Relaxed structures: Fm-3m Pt(110) on I4/m Zr5Te4(100)

12 cells of Pt(110) on 3 of Zr5Te4(100), with [001] along [01-1]; the film is strained by −1.7% and −2.9% in the plane and +4.4% along its normal. The learned potential PET-MAD placed the film on the substrate, for up to three pairs of terminations. DFT then relaxed up to 6 Å on each side of the interface, with the rest of the substrate held and the rest of the film rigid, and the same atoms of each slab alone.

The interface (Pt108Te36Zr45), relaxed in r2SCAN+rVV10:
189
Lattice="3.8696 10.8042 0 -11.6089 0 0 0 0 43.2" pbc="T T F"
Te -7.742 10.201 6.889
Te -3.873 10.201 6.889
Te -0.003 10.201 6.889
Zr -9.679 1.252 8.034
Zr -5.809 1.252 8.034
Zr -1.939 1.252 8.034
Zr -5.808 8.904 8.66
Zr -1.938 8.904 8.66
Zr 1.932 8.904 8.66
Te -7.743 3.031 9.297
Te -3.873 3.031 9.297
Te -0.003 3.031 9.297
Zr -7.741 10.791 9.975
Zr -3.872 10.791 9.975
Zr -0.002 10.791 9.975
Te -7.741 7.696 10.475
Te -3.872 7.696 10.475
Te -0.002 7.696 10.475
Zr -9.675 2.08 11.33
Zr -5.805 2.08 11.33
Zr -1.935 2.08 11.33
Zr -5.805 9.36 11.986
Zr -1.935 9.36 11.986
Zr 1.934 9.36 11.986
Te -9.675 4.84 12.318
Te -5.805 4.84 12.318
Te -1.936 4.84 12.318
Te -7.739 0.557 12.978
Te -3.87 0.557 12.978
Te 0 0.557 12.978
Zr -7.739 6.83 13.28
Zr -3.87 6.83 13.28
Zr 0 6.83 13.28
Zr -7.739 3.342 13.911
Zr -3.87 3.342 13.911
Zr 0 3.342 13.911
Te -5.804 8.443 14.782
Te -1.935 8.443 14.782
Te 1.935 8.443 14.782
Zr -5.804 5.402 15.339
Zr -1.935 5.402 15.339
Zr 1.935 5.402 15.339
Te -9.674 2.361 15.897
Te -5.804 2.361 15.897
Te -1.935 2.361 15.897
Zr -7.739 7.462 16.768
Zr -3.87 7.462 16.768
Zr 0 7.462 16.768
Zr -7.739 3.974 17.399
Zr -3.87 3.974 17.399
Zr 0 3.974 17.399
Te -7.739 10.247 17.701
Te -3.87 10.247 17.701
Te 0 10.247 17.701
Te -5.809 5.947 18.351
Te -1.933 5.955 18.356
Te 1.936 5.959 18.352
Zr -5.787 1.448 18.691
Zr -9.692 1.465 18.687
Zr -1.943 1.492 18.695
Zr -5.823 8.721 19.298
Zr -1.916 8.737 19.305
Zr 1.968 8.706 19.307
Te -7.735 3.054 20.139
Te -3.893 3.107 20.235
Te 0.032 3.055 20.258
Zr -11.576 0 20.669
Zr -3.883 0.021 20.694
Zr -7.786 0.01 20.751
Te -3.86 7.801 21.268
Te 0.068 7.829 21.29
Te -7.695 7.845 21.37
Zr -2.015 2.082 22.219
Zr -5.877 2.356 22.3
Zr -9.342 2.734 22.592
Zr 1.968 9.227 23.158
Te -11.328 0.319 23.404
Te -4.114 0.277 23.515
Zr -1.846 7.041 23.488
Te -7.617 0.27 23.571
Pt -0.082 2.868 23.857
Pt -7.298 3.872 23.937
Zr -5.169 8.384 23.885
Pt 1.66 4.903 23.96
Pt -6.499 6.326 24.639
Pt -3.86 5.765 24.72
Pt 2.607 7.305 24.731
Pt -2.023 1.181 24.824
Pt -5.22 2.292 24.84
Pt -1.236 4.915 24.783
Pt 0.067 8.297 24.914
Pt -2.574 9.152 24.929
Pt -9.675 0.063 25.328
Pt -9.242 2.675 25.403
Pt -3.09 3.392 26.12
Pt -6.989 8.641 26.058
Pt -7.118 0.86 26.166
Pt 2.112 9.629 26.163
Pt -0.539 10.647 26.216
Pt -5.723 4.337 26.32
Pt -8.32 5.108 26.301
Pt 0.729 6.047 26.298
Pt -4.445 7.846 26.346
Pt -1.872 6.967 26.36
Pt -0.336 2.44 26.451
Pt -11.391 0.113 27.554
Pt -2.403 1.1 27.64
Pt -5.026 2.051 27.683
Pt -1.167 4.702 27.723
Pt -3.741 5.559 27.745
Pt -8.913 7.442 27.695
Pt 0.114 8.365 27.742
Pt -4.983 10.105 27.721
Pt -7.65 2.924 27.758
Pt -10.184 3.828 27.788
Pt -6.337 6.513 27.755
Pt -2.442 9.283 27.751
Pt -6.961 0.7 29.141
Pt -9.565 1.526 29.094
Pt -3.072 3.326 29.136
Pt -6.97 8.784 29.126
Pt 2.084 9.693 29.134
Pt -0.49 10.617 29.127
Pt -0.502 2.418 29.153
Pt -5.66 4.257 29.183
Pt -8.253 5.196 29.169
Pt 0.763 6.096 29.178
Pt -1.811 6.968 29.174
Pt -4.38 7.859 29.189
Pt -11.477 0.22 30.605
Pt -2.448 1.121 30.605
Pt -5.028 2.021 30.605
Pt -7.608 2.921 30.605
Pt -10.188 3.822 30.605
Pt -1.159 4.722 30.605
Pt -3.738 5.622 30.605
Pt -6.318 6.523 30.605
Pt -8.898 7.423 30.605
Pt 0.131 8.323 30.605
Pt -2.448 9.224 30.605
Pt -5.028 10.124 30.605
Pt -6.961 0.671 32.04
Pt -9.541 1.571 32.04
Pt -0.512 2.472 32.04
Pt -3.092 3.372 32.04
Pt -5.671 4.272 32.04
Pt -8.251 5.173 32.04
Pt 0.778 6.073 32.04
Pt -1.802 6.973 32.04
Pt -4.382 7.874 32.04
Pt -6.961 8.774 32.04
Pt 2.068 9.675 32.04
Pt -0.512 10.575 32.04
Pt -11.474 0.222 33.504
Pt -2.445 1.122 33.504
Pt -5.024 2.023 33.504
Pt -7.604 2.923 33.504
Pt -10.184 3.823 33.504
Pt -1.155 4.724 33.504
Pt -3.734 5.624 33.504
Pt -6.314 6.524 33.504
Pt -8.894 7.425 33.504
Pt 0.135 8.325 33.504
Pt -2.445 9.225 33.504
Pt -5.024 10.126 33.504
Pt -6.957 0.674 35.013
Pt -9.537 1.574 35.013
Pt -0.508 2.474 35.013
Pt -3.087 3.375 35.013
Pt -5.667 4.275 35.013
Pt -8.247 5.175 35.013
Pt 0.782 6.076 35.013
Pt -1.798 6.976 35.013
Pt -4.377 7.876 35.013
Pt -6.957 8.777 35.013
Pt 2.072 9.677 35.013
Pt -0.508 10.577 35.013
Pt -11.467 0.222 36.302
Pt -2.438 1.123 36.302
Pt -5.018 2.023 36.302
Pt -7.598 2.924 36.302
Pt -10.178 3.824 36.302
Pt -1.149 4.724 36.302
Pt -3.728 5.625 36.302
Pt -6.308 6.525 36.302
Pt -8.888 7.425 36.302
Pt 0.141 8.326 36.302
Pt -2.438 9.226 36.302
Pt -5.018 10.126 36.302

The strained slab of Fm-3m Pt(110) alone (Pt108), relaxed in r2SCAN+rVV10:
108
Lattice="3.8696 10.8042 0 -11.6089 0 0 0 0 25.6" pbc="T T F"
Pt -11.457 0.215 7.142
Pt -2.428 1.116 7.142
Pt -5.008 2.016 7.142
Pt -7.588 2.917 7.142
Pt -10.167 3.817 7.142
Pt -1.138 4.717 7.142
Pt -3.718 5.618 7.142
Pt -6.298 6.518 7.142
Pt -8.878 7.418 7.142
Pt 0.152 8.319 7.142
Pt -2.428 9.219 7.142
Pt -5.008 10.119 7.142
Pt -6.943 0.666 8.438
Pt -9.523 1.566 8.438
Pt -0.494 2.466 8.438
Pt -3.074 3.367 8.438
Pt -5.653 4.267 8.438
Pt -8.233 5.168 8.438
Pt 0.796 6.068 8.438
Pt -1.784 6.968 8.438
Pt -4.364 7.869 8.438
Pt -6.943 8.769 8.438
Pt 2.086 9.669 8.438
Pt -0.494 10.57 8.438
Pt -11.459 0.216 9.939
Pt -2.43 1.116 9.939
Pt -5.01 2.016 9.939
Pt -7.589 2.917 9.939
Pt -10.169 3.817 9.939
Pt -1.14 4.717 9.939
Pt -3.72 5.618 9.939
Pt -6.299 6.518 9.939
Pt -8.879 7.418 9.939
Pt 0.15 8.319 9.939
Pt -2.43 9.219 9.939
Pt -5.01 10.119 9.939
Pt -6.945 0.665 11.359
Pt -9.524 1.566 11.359
Pt -0.495 2.466 11.359
Pt -3.075 3.367 11.359
Pt -5.655 4.267 11.359
Pt -8.235 5.167 11.359
Pt 0.794 6.068 11.359
Pt -1.785 6.968 11.359
Pt -4.365 7.868 11.359
Pt -6.945 8.769 11.359
Pt 2.084 9.669 11.359
Pt -0.495 10.569 11.359
Pt -11.46 0.215 12.804
Pt -2.431 1.116 12.804
Pt -5.01 2.016 12.804
Pt -7.59 2.917 12.804
Pt -10.17 3.817 12.804
Pt -1.141 4.717 12.804
Pt -3.72 5.618 12.804
Pt -6.3 6.518 12.804
Pt -8.88 7.418 12.804
Pt 0.149 8.319 12.804
Pt -2.431 9.219 12.804
Pt -5.01 10.119 12.804
Pt -6.944 0.666 14.239
Pt -9.523 1.566 14.239
Pt -0.494 2.467 14.239
Pt -3.074 3.367 14.239
Pt -5.654 4.268 14.239
Pt -8.233 5.168 14.239
Pt 0.796 6.068 14.239
Pt -1.784 6.968 14.239
Pt -4.364 7.869 14.239
Pt -6.944 8.769 14.239
Pt 2.086 9.67 14.239
Pt -0.494 10.57 14.239
Pt -11.456 0.217 15.703
Pt -2.427 1.117 15.703
Pt -5.006 2.018 15.703
Pt -7.586 2.918 15.703
Pt -10.166 3.818 15.703
Pt -1.137 4.719 15.703
Pt -3.717 5.619 15.703
Pt -6.296 6.519 15.703
Pt -8.876 7.42 15.703
Pt 0.153 8.32 15.703
Pt -2.427 9.22 15.703
Pt -5.006 10.121 15.703
Pt -6.939 0.669 17.212
Pt -9.519 1.569 17.212
Pt -0.49 2.469 17.212
Pt -3.07 3.37 17.212
Pt -5.649 4.27 17.212
Pt -8.229 5.17 17.212
Pt 0.8 6.071 17.212
Pt -1.78 6.971 17.212
Pt -4.359 7.871 17.212
Pt -6.939 8.772 17.212
Pt 2.09 9.672 17.212
Pt -0.49 10.572 17.212
Pt -11.45 0.218 18.501
Pt -2.421 1.118 18.501
Pt -5 2.018 18.501
Pt -7.58 2.919 18.501
Pt -10.16 3.819 18.501
Pt -1.131 4.719 18.501
Pt -3.71 5.62 18.501
Pt -6.29 6.52 18.501
Pt -8.87 7.42 18.501
Pt 0.159 8.321 18.501
Pt -2.421 9.221 18.501
Pt -5 10.121 18.501
